Relaxed surfaces of YGaO3 (Pnma)

Miller indices refer to the conventional cell with roughly a = 5.5 Å, b = 7.5 Å, c = 5.3 Å. A slab's termination, or an adsorbate's site, needn't be the most stable one. Unless it was free, the lattice is the bulk crystal's, which may come from another functional.

A (001) slab (8 Ga, 24 O and 8 Y atoms), relaxed in r2SCAN:
40
Lattice="5.5357 0 0 0 7.5452 0 0 0 27.3289" pbc="T T F"
O 3.542 7.305 8.707
O 3.794 3.7 8.768
O 0.307 1.614 8.918
Y 2.534 1.742 9.162
Ga 5.18 7.525 9.548
Y 2.633 5.468 9.616
Ga 5.359 3.475 9.665
O 0.395 5.819 9.802
O 1.591 3.457 10.326
O 1.999 0.554 10.868
O 4.809 0.332 11.369
O 4.739 3.46 11.447
O 3.255 5.643 11.685
Y 0.695 1.897 12.178
Ga 3.105 0.098 12.319
Y 5.532 5.784 12.251
Ga 3.181 3.828 12.492
O 2.848 2.001 12.949
O 1.448 4.311 13.239
O 1.411 7.161 13.392
O 4.178 7.161 13.885
O 4.216 4.311 14.038
O 0.08 2.001 14.328
Ga 0.414 3.828 14.785
Ga 0.337 0.098 14.958
Y 2.764 5.784 15.026
Y 3.463 1.897 15.099
O 0.487 5.643 15.592
O 1.971 3.46 15.83
O 2.041 0.332 15.908
O 4.767 0.554 16.409
O 4.359 3.457 16.951
O 3.162 5.819 17.475
Ga 2.591 3.475 17.612
Y 5.4 5.468 17.661
Ga 2.412 7.525 17.728
Y 5.302 1.742 18.115
O 3.075 1.614 18.359
O 1.026 3.7 18.509
O 0.774 7.305 18.569

A (302) slab (28 Ga, 84 O and 28 Y atoms), relaxed in r2SCAN:
140
Lattice="7.5452 0 0 0 19.2668 0 0 0 25.9275" pbc="T T F"
O 2.629 3.445 7.527
O 4.198 0.312 7.786
Ga 3.755 2.103 7.859
O 0.416 9.484 8.146
O 3.403 9.506 8.144
Y 1.929 11.452 8.14
O 5.484 2.72 8.176
O 5.894 17.563 8.321
Y 5.673 8.153 8.353
O 1.937 13.651 8.494
Ga 3.772 17.887 8.535
O 1.841 18.246 8.524
O 7.078 6.507 8.625
O 4.178 6.598 8.664
Ga 0.165 17.519 8.67
Y 1.922 7.973 8.819
Y 5.553 4.732 8.927
O 3.993 12.071 9.126
O 7.385 12.056 9.099
Ga 3.716 13.998 9.215
O 3.59 16.007 9.226
Ga 0.156 13.926 9.266
Y 1.762 3.833 9.431
O 0.336 15.824 9.384
Y 5.802 0.827 9.472
O 5.682 14.257 9.516
O 0.379 1.973 9.732
O 3.262 2.027 9.776
O 5.673 9.713 9.817
Ga 0.017 10.217 9.91
Ga 3.8 10.232 9.915
O 1.866 6.063 10.069
O 1.908 10.703 10.17
Y 1.854 0.407 10.348
O 4.214 18.469 10.312
O 7.268 18.456 10.318
Y 5.659 16.38 10.354
O 4.158 4.513 10.637
O 7.105 4.488 10.567
Ga 0.014 6.411 10.613
Ga 3.713 6.431 10.653
O 0.413 8.349 10.67
O 3.342 8.371 10.693
Y 5.683 12.475 10.945
Y 1.978 15.846 10.995
O 5.644 6.816 11.067
O 3.344 13.891 11.132
O 0.481 13.824 11.171
O 5.63 2.139 11.327
Ga 3.749 2.71 11.508
Ga 7.525 2.677 11.493
O 1.859 3.301 11.687
O 4.201 10.921 11.714
O 7.163 10.904 11.71
Y 1.916 12.214 11.848
O 1.924 17.909 11.789
Y 5.669 8.892 11.95
O 4.218 16.306 12.174
O 7.126 16.3 12.201
Ga 3.814 18.257 12.233
O 0.399 0.91 12.341
O 3.386 0.924 12.341
Ga 0.016 18.232 12.258
Y 1.866 8.317 12.441
Y 5.648 5.006 12.55
O 0.389 6.274 12.611
O 3.328 6.309 12.631
O 5.684 13.875 12.749
O 5.682 18.586 12.73
Ga 0.032 14.501 12.954
Ga 3.805 14.489 12.973
O 1.91 10.405 13.198
O 1.912 15.115 13.179
O 4.162 3.449 13.316
O 7.101 3.415 13.297
Y 1.876 4.718 13.378
Y 5.639 1.407 13.487
O 4.171 8.813 13.587
O 7.159 8.799 13.586
Ga 0.042 10.733 13.694
Ga 3.789 10.758 13.669
O 3.354 12.691 13.726
O 0.445 12.685 13.754
Y 1.897 0.832 13.978
O 5.697 11.082 14.138
Y 5.689 16.777 14.08
O 5.632 6.422 14.24
O 0.429 18.07 14.213
O 3.39 18.087 14.218
Ga 3.752 7.047 14.434
Ga 7.521 7.014 14.419
O 1.858 7.585 14.6
O 7.117 15.099 14.795
O 4.253 15.166 14.757
O 1.872 2.908 14.86
Y 5.75 13.145 14.933
Y 1.911 16.516 14.982
O 7.115 1.353 15.235
O 4.186 1.375 15.258
Ga 3.786 3.313 15.315
Ga 7.485 3.293 15.275
O 0.385 5.211 15.29
O 3.333 5.236 15.361
Y 5.626 9.317 15.579
O 0.441 10.521 15.616
O 3.495 10.534 15.61
Y 1.886 12.61 15.573
O 5.68 18.288 15.758
O 5.638 3.661 15.859
Ga 0.028 18.759 16.013
Ga 3.789 18.774 16.017
O 1.9 0.011 16.111
O 7.035 7.697 16.152
O 4.152 7.751 16.196
O 1.91 14.734 16.412
Y 5.534 5.891 16.497
Y 2.03 8.897 16.455
O 4.109 13.167 16.544
O 7.363 12.983 16.701
Ga 7.488 14.992 16.712
Ga 3.929 15.064 16.662
O 0.22 16.92 16.801
O 3.612 16.934 16.829
Y 1.781 4.992 17.001
Y 5.695 1.75 17.109
O 0.405 3.126 17.264
O 3.305 3.217 17.303
Ga 3.938 11.472 17.257
O 5.614 10.745 17.403
Ga 0 11.104 17.393
O 5.71 15.34 17.434
Y 1.9 1.571 17.574
O 2.122 11.428 17.607
O 4.188 0.24 17.781
O 7.176 0.218 17.783
O 1.711 7.004 17.751
Y 5.702 17.538 17.788
Ga 7.528 7.621 18.068
O 0.426 9.412 18.142
O 6.401 6.279 18.4

A (140) slab (24 Ga, 72 O and 24 Y atoms), relaxed in r2SCAN:
120
Lattice="5.2561 0 0 0 23.393 0 0 0 25.4264" pbc="T T F"
O 2.04 2.585 7.587
O 0.617 19.357 7.591
O 0.851 16.3 7.652
O 3.803 5.657 7.824
O 2.3 10.202 7.802
O 3.634 14.342 7.775
Ga 2.725 4.22 7.944
O 2.911 22.001 7.909
Ga 2.521 15.75 8.031
Y 4.957 21.167 7.956
Y 0.211 10.227 8.148
Ga 0.116 17.857 8.371
Y 2.731 0.752 8.564
O 1.155 5.016 8.647
O 0.455 12.365 8.642
Ga 5.206 6.527 8.708
O 3.643 17.115 8.683
O 4.86 1.009 8.757
O 4.44 8.344 8.783
Y 2.644 12.638 8.873
Ga 2.766 9.126 9.333
O 1.588 7.581 9.389
Y 0.282 3.073 9.475
Y 5.045 15.19 9.475
O 1.945 14.818 9.642
O 3.945 19.956 9.568
O 0.817 21.98 9.635
O 3.384 3.665 9.718
Ga 2.551 21.25 9.711
O 3.74 10.925 9.837
O 0.627 17.527 10.239
O 1.083 10.177 10.268
O 1.696 1.388 10.434
Y 2.568 5.805 10.4
Ga 0.026 0.274 10.51
Ga 0.02 11.879 10.499
O 4.742 6.215 10.558
Y 2.793 18.116 10.601
O 3.601 22.569 10.558
O 4.204 13.549 10.694
Y 0.167 8.316 11.177
O 1.628 12.733 11.234
O 3.226 8.731 11.341
O 1.985 20.154 11.289
Ga 2.762 2.886 11.418
O 1.135 4.012 11.35
Ga 2.61 14.485 11.405
O 4.333 1.702 11.462
O 3.679 16.212 11.452
Y 5.103 20.723 11.477
Y 2.61 10.824 12.042
O 1.611 6.616 12.231
O 1.046 15.411 12.219
Ga 0.004 17.068 12.198
O 0.582 22.788 12.183
Ga 0.058 5.442 12.299
O 4.752 11.397 12.345
Y 2.728 0.01 12.426
O 3.754 4.27 12.389
O 4.21 18.828 12.394
O 1.126 9.202 13.038
Y 0.1 13.462 13.001
O 1.582 18.038 13.032
O 2.124 2.075 13.081
Ga 2.686 8.03 13.128
O 4.239 6.856 13.195
O 3.21 14.077 13.243
Ga 2.632 19.797 13.229
O 3.674 21.454 13.208
Y 5.238 2.648 13.384
Y 2.475 16.142 13.95
Ga 0.134 10.586 14.008
O 1.705 11.771 13.964
O 1.051 20.653 13.974
Ga 5.238 22.38 14.021
O 0.598 4.742 14.085
O 3.763 9.46 14.076
O 4.613 16.712 14.138
O 4.256 0.739 14.192
Y 2.795 5.156 14.249
O 1.576 23.316 14.733
Y 0.165 18.749 14.826
Ga 2.648 1.593 14.927
O 2.114 7.257 14.869
Ga 2.654 13.198 14.916
O 0.973 14.296 14.868
Y 5.196 7.668 15.026
O 4.324 12.084 14.992
O 3.711 3.295 15.158
O 3.255 19.338 15.188
O 1.112 2.547 15.589
O 0.756 9.807 15.708
Ga 5.179 15.615 15.715
O 3.445 14.885 15.792
O 4.573 22.047 15.784
O 1.317 16.91 15.858
O 4.216 5.891 16.038
Y 2.91 10.399 15.952
Y 2.417 21.675 15.952
Ga 0.138 4.346 16.093
Y 0.016 0.834 16.553
O 1.812 5.128 16.643
Ga 2.578 6.945 16.719
O 2.232 12.463 16.669
O 1.015 19.75 16.743
O 3.083 1.107 16.784
O 3.783 8.456 16.78
Y 0.103 12.721 16.863
Ga 2.744 19.008 17.055
Y 2.839 3.245 17.278
Ga 5.149 21.115 17.395
Ga 0.097 9.253 17.482
O 0.283 14.864 17.518
Y 2.329 15.698 17.47
O 4.928 3.27 17.625
O 1.175 7.815 17.602
O 1.006 22.523 17.651
O 4.668 10.887 17.839
O 3.245 17.508 17.836
O 3.479 20.565 17.775

A (110) slab (12 Ga, 36 O and 12 Y atoms), relaxed in r2SCAN:
60
Lattice="5.2561 0 0 0 9.3581 0 0 0 29.0017" pbc="T T F"
O 2.03 1.388 7.705
Y 0.018 1.763 8.144
O 4.433 9.122 8.121
O 4.132 3.831 8.248
Ga 2.796 0.293 8.916
Ga 0.062 4.805 9.188
O 1.363 6.052 9.375
Y 5.247 7.893 9.759
O 0.751 3.186 9.909
O 1.043 0.49 10.135
O 3.701 1.55 10.115
Y 2.867 3.579 10.183
O 3.05 8.138 10.168
O 4.141 5.601 10.487
Ga 2.497 6.525 11.096
Ga 0.045 1.843 11.201
O 0.943 7.481 11.818
Y 2.496 0.09 11.986
O 1.99 4.87 11.992
O 4.209 3.223 12.211
O 4.659 0.445 12.443
O 1.56 2.13 12.374
Y 5.101 5.271 12.61
O 3.588 7.201 12.731
Ga 2.576 3.505 13.33
Ga 5.204 8.18 13.4
O 1.561 9.134 14.034
Y 0.049 1.754 14.218
O 0.509 6.539 14.363
O 0.96 3.837 14.516
O 3.588 4.816 14.486
O 3.137 2.113 14.639
Y 2.677 6.898 14.784
O 4.189 8.876 14.968
Ga 2.576 0.472 15.601
Ga 5.204 5.147 15.672
O 0.96 1.451 16.271
Y 2.473 3.381 16.392
O 4.188 6.522 16.628
O 2.03 8.207 16.559
O 1.581 5.429 16.79
O 4.618 3.782 17.01
Y 5.124 8.562 17.015
O 3.571 1.171 17.184
Ga 2.673 6.809 17.801
Ga 5.125 2.127 17.906
O 1.513 3.051 18.515
O 0.422 0.514 18.834
Y 0.239 5.073 18.818
O 1.073 7.102 18.886
O 3.671 8.162 18.867
O 3.379 5.466 19.093
Y 2.619 0.759 19.243
O 3.991 2.6 19.627
Ga 2.69 3.847 19.814
Ga 0.168 8.359 20.086
O 1.504 4.821 20.754
Y 2.646 6.889 20.858
O 1.805 8.888 20.881
O 4.658 7.264 21.297

A (211) slab (20 Ga, 60 O and 20 Y atoms), relaxed in r2SCAN with the first 40 atoms held:
100
Lattice="9.1955 0 0 3.1868 10.2491 0 0 0 27.7821" pbc="T T F"
Y 9.386 6.807 11.708
O 6.032 9.391 11.815
O 8.707 4.664 12.07
O 4.417 7.16 12.146
Y 7.793 1.281 12.334
O 10.63 9.074 12.309
O 2.824 1.826 12.472
Ga 4.689 2.455 12.645
O 4.11 4.347 12.564
Ga 6.282 7.579 12.645
O 5.268 0.562 12.726
O 6.554 3.083 12.818
Y 1.585 3.628 12.956
O 1.935 6.084 12.981
O 8.148 7.998 13.144
O 0.671 0.245 13.22
O 6.533 5.767 13.476
Y 3.179 8.351 13.582
Ga 7.785 4.269 13.81
Ga 9.378 9.394 13.81
Y 3.195 0.188 14.038
O 9.037 2.771 14.144
O 5.703 8.294 14.399
O 7.421 0.54 14.476
O 4.439 2.454 14.638
Y 4.788 4.911 14.663
O 9.015 5.456 14.801
O 10.301 7.976 14.893
Ga 9.287 0.96 14.974
Ga 10.88 6.084 14.974
O 2.264 4.192 15.056
O 3.55 6.712 15.148
Y 7.776 7.257 15.286
O 8.126 9.714 15.311
O 1.957 1.379 15.473
O 6.862 3.875 15.55
O 3.528 9.397 15.805
Y 6.183 1.731 15.911
Ga 3.187 2.774 16.139
Ga 4.78 7.899 16.139
O 7.706 1.456 7.912
O 1.134 3.295 8.633
O 6.379 8.03 8.555
Y 0.432 1.271 8.798
Ga 6.741 2.067 9.276
Ga 7.806 7.26 9.28
Y 3.132 3.353 9.516
O 9.016 5.95 9.537
O 2.646 1.076 9.753
O 7.495 3.63 9.845
Y 4.74 7.682 9.927
Ga 9.296 4.177 9.986
O 4.376 5.362 9.983
O 3.535 9.607 10.041
O 8.962 8.554 10.061
O 5.067 2.382 10.185
O 6.947 0.564 10.399
O 2.294 7.246 10.428
Ga 10.892 9.028 10.396
Y 4.569 0.094 10.588
O 1.892 4.419 10.886
O 6.828 6.839 10.947
O 9.513 1.953 11.037
Y 6.214 4.728 11.244
Ga 1.621 0.615 11.41
Ga 3.145 5.816 11.464
Y 9.414 3.892 16.393
O 5.998 6.425 16.35
O 8.659 1.749 16.756
O 4.432 4.054 16.95
O 10.593 6.08 16.933
Y 10.962 8.493 17.024
O 4.177 1.332 17.169
Ga 6.218 4.78 17.249
Ga 7.942 9.689 17.217
O 8.599 7.884 17.415
O 6.13 9.082 17.415
O 6.539 0.103 17.538
O 1.984 3.112 17.609
Y 1.678 0.666 17.71
O 8.023 4.954 17.698
O 3.91 7.514 17.842
Ga 7.927 1.319 18.501
Y 2.933 5.49 18.452
Ga 9.294 6.57 18.699
O 12.168 10.02 18.687
O 6.581 2.571 18.766
Y 4.406 2.577 19.031
O 5.616 5.162 19.017
Y 6.082 7.344 19.057
O 10.894 7.525 19.195
O 9.997 4.905 19.4
O 2.586 1.385 19.528
Ga 1.578 3.058 19.609
Ga 3.26 8.43 19.563
O 9.021 2.438 19.673
Y 7.797 4.355 19.766
O 7.91 6.603 19.94
O 3.161 3.978 20.031
O 4.682 8.017 20.493

A (122) slab (24 Ga, 72 O and 24 Y atoms), relaxed in r2SCAN with the first 44 atoms held:
120
Lattice="9.1955 0 0 -3.0043 11.8818 0 0 0 27.2549" pbc="T T F"
O 6.032 8.446 11.568
O -0.181 3.508 11.669
O -1.048 6.538 11.824
O 1.435 7.899 11.781
Y 0.191 1.262 11.971
Ga 1.685 3.914 12.178
Ga 4.78 9.854 12.178
Y 3.179 6.566 12.385
O 4.417 1.289 12.533
O -1.069 11.81 12.576
O 3.55 4.32 12.688
O 3.528 11.262 12.789
O 5.703 6.039 13.013
Y 7.776 4.679 13.12
O -0.74 9.059 13.14
Ga 6.282 1.335 13.183
O 1.105 5.492 13.226
Ga 0.183 7.275 13.183
Y 1.784 9.871 13.246
O 3.857 8.512 13.353
O 6.032 3.288 13.577
O 6.01 10.231 13.678
O 8.148 1.38 13.833
O 1.435 2.741 13.79
Y 6.382 7.985 13.981
Ga 4.78 4.696 14.188
Ga -1.32 10.637 14.188
Y 3.179 1.408 14.395
O 1.413 8.012 14.542
O -1.069 6.652 14.585
O 0.546 11.043 14.697
O 3.528 6.104 14.798
O 5.703 0.881 15.022
O -0.74 3.901 15.15
Y 4.772 11.403 15.129
O 1.105 0.334 15.235
Ga 0.183 2.117 15.192
Ga 3.278 8.058 15.192
Y 1.784 4.713 15.255
O 3.857 3.354 15.363
O 3.028 10.012 15.586
O 6.01 5.073 15.687
O 5.143 8.104 15.842
O -1.57 9.465 15.799
O 5.347 4.042 6.52
Ga 3.815 3.629 7.332
O 2.84 2.056 7.542
O 2.442 4.856 7.815
Y 6.265 5.126 8.081
O -1.313 6.689 8.116
O 4.839 6.901 8.104
Y 3.496 0.084 8.235
Ga -1.695 8.348 8.464
O 6.298 9.608 8.5
Y 4.056 9.008 8.582
O 4.421 11.334 8.571
O 1.93 10.301 8.674
O -0.583 4.255 8.916
Ga 3.417 5.967 9.029
Y 1.485 3.197 9.06
O 4.5 4.022 9.104
O 2.171 7.489 9.118
Ga 6.098 11.647 9.21
O -1.196 11.583 9.502
O -0.159 1.655 9.636
O -0.358 8.622 9.721
O 4.411 1.108 9.835
Y 0.247 6.305 9.836
Ga 1.555 9.049 10.129
Ga 7.866 3.175 10.23
Y 3.169 11.69 10.33
O 1.893 4.967 10.53
O 4.405 6.337 10.64
O 6.591 4.607 10.734
O 3.515 9.488 10.685
O 2.253 2.284 11.086
Y 4.762 3.229 11.1
O 5.751 11.168 11.065
O 6.801 1.867 11.234
Y -1.444 9.89 11.2
O 0.954 10.619 11.247
Ga 3.225 0.573 11.263
Ga 6.16 6.505 11.261
Y 6.395 2.836 15.839
Ga -1.311 5.475 16.163
Ga 1.7 11.372 16.217
Y 0.139 8.194 16.37
O 8.034 1.467 16.507
O 1.425 2.8 16.574
O 0.531 5.934 16.665
O 3.523 0.794 16.938
O 5.478 10.68 17.143
O 7.341 7.041 17.241
O 2.763 7.549 17.19
Ga 3.356 3.037 17.253
Y 4.859 6.34 17.348
Ga 6.432 8.974 17.29
O 1.198 9.924 17.36
O 2.981 4.928 17.547
Y -1.655 11.82 17.458
O 5.188 2.929 17.683
Y 3.569 9.565 17.833
O 7.882 4.205 17.888
O 3.11 11.783 17.94
Ga 1.701 6.248 18.157
Ga 7.611 0.939 18.304
O 5.172 8.239 18.503
O -1.47 9.854 18.467
Y 0.771 3.193 18.676
O 0.471 7.811 18.839
O 0.122 1.085 18.895
Ga 6.349 3.698 18.905
O 2.777 2.362 18.951
Ga 0.28 9.673 19.01
Y 4.531 1.007 19.136
Y -1.182 6.253 19.142
O 5.947 5.406 19.325
O 0.771 5.253 19.461
O 6.667 2.024 19.612
O 0.894 11.045 19.962

A (311) slab (28 Ga, 84 O and 28 Y atoms), relaxed in r2SCAN with the first 60 atoms held:
140
Lattice="9.1955 0 0 0.1825 14.0729 0 0 0 28.9958" pbc="T T F"
O 2.699 13.784 12.2
Ga 0.091 2.681 12.284
Ga 4.78 9.718 12.284
O 6.862 5.652 12.369
O 1.957 3.177 12.707
O 7.297 13.553 12.739
O 4.939 1.263 12.863
O 6.032 8.296 12.862
Y 1.784 10.492 13.02
Y 6.183 3.597 13.081
Ga 3.187 4.664 13.133
O 6.01 11.052 13.066
Ga 7.876 11.7 13.133
Y 0.191 5.73 13.185
O 0.546 12.349 13.2
Y 4.772 12.909 13.245
O 0.341 1.032 13.403
O 1.435 8.065 13.402
O 8.455 9.848 13.526
O 4.417 6.15 13.558
O 8.707 3.676 13.896
Ga 6.282 6.647 13.981
Ga 1.776 13.683 13.981
O 3.857 9.617 14.066
O 4.11 3.445 14.436
O 8.148 7.143 14.403
O 1.935 5.228 14.56
O 3.028 12.261 14.558
Y 7.793 0.384 14.716
O 2.824 0.944 14.762
Ga 4.689 1.593 14.829
Y 3.179 7.563 14.777
Ga 0.183 8.629 14.829
O 6.554 2.241 14.896
Y 1.585 2.801 14.942
Y 6.382 9.696 14.881
O 6.533 4.997 15.1
O 7.626 12.03 15.098
O 5.451 13.813 15.222
O 1.413 10.116 15.255
O 5.703 7.642 15.592
Ga 7.785 3.575 15.677
Ga 3.278 10.612 15.677
O 0.853 13.582 15.762
O 1.105 7.411 16.132
O 5.143 11.108 16.1
O 9.037 2.153 16.255
O 8.126 9.193 16.256
Y 4.788 4.349 16.413
O 9.015 4.91 16.459
Ga 1.685 5.558 16.526
Y 0.174 11.528 16.474
Ga 6.374 12.594 16.526
O 3.55 6.206 16.593
Y 7.776 6.766 16.638
Y 3.378 13.661 16.577
O 4.439 1.922 16.795
O 3.528 8.962 16.796
O 2.264 3.705 16.919
O 7.421 0.008 16.951
O 6.37 12.987 7.834
O 0.328 0.458 7.899
O 6.802 1.546 7.86
O 4.853 8.834 8.038
Y 1.752 12.627 8.113
Ga 7.96 13.945 8.085
O 1.642 10.367 8.32
Y 4.973 0.501 8.58
O 0.518 3.352 8.552
O 8.745 12.138 8.577
O 2.781 0.458 8.731
Ga 1.438 1.754 8.824
Ga 6.296 8.621 9.005
O 3.953 11.922 9.007
O 7.86 9.573 9.203
Y 3.471 9.796 9.32
Y 7.792 2.595 9.465
O 3.837 5.482 9.523
Ga 0.252 10.611 9.528
O 2.965 2.987 9.625
Y 6.605 11.753 9.624
O 6.574 4.414 9.757
Y 1.733 4.724 9.819
Ga 4.731 3.853 9.882
O 7.419 0.137 10.064
O 6.601 7.199 10.139
O 5.26 1.99 10.221
O 1.549 12.369 10.252
O 5.66 9.817 10.548
O 0.778 1.607 10.69
Ga 7.663 5.694 10.666
Ga 3.356 12.613 10.672
O 5.127 13.412 10.851
O 0.966 9.51 11.025
O 9.057 4.395 11.15
O 9.06 7.046 11.209
O 3.444 8.353 11.237
O 8.163 11.366 11.203
Y 4.704 6.516 11.251
Y 9.366 13.637 11.364
Ga 6.257 0.742 11.492
Y 3.183 1.743 11.499
Ga 1.64 7.774 11.527
Y 7.795 8.997 11.492
O 7.455 2.247 11.834
O 4.438 4.093 11.786
O 2.228 5.905 11.824
O 3.562 11.136 11.835
O 2.742 11.613 17.231
Ga 4.751 7.619 17.437
O 6.8 3.511 17.478
Ga 0.137 0.416 17.625
O 2.008 0.996 17.848
O 7.224 11.291 17.82
O 6.014 6.223 17.966
O 5.156 13.232 17.96
Y 6.265 1.323 18.063
Ga 7.847 9.549 18.125
Ga 3.012 2.517 18.179
Y 1.78 8.261 18.231
Y 0.067 3.36 18.374
O 8.573 7.773 18.439
O 0.564 10.103 18.404
Y 4.814 10.98 18.351
O 0.592 12.798 18.413
O 5.992 8.974 18.533
O 4.516 3.745 18.691
O 8.342 1.508 18.871
Ga 1.751 11.512 18.926
Ga 6.222 4.668 19.073
O 3.748 7.41 19.111
O 1.313 6.32 19.405
O 2.003 3.379 19.538
O 8.027 4.834 19.52
Y 3.184 5.202 19.809
O 3.148 10.771 19.759
Ga 8.736 6.531 19.886
Y 5.771 7.513 20.255
O 5.258 5.451 20.548
O 7.692 7.385 21.049
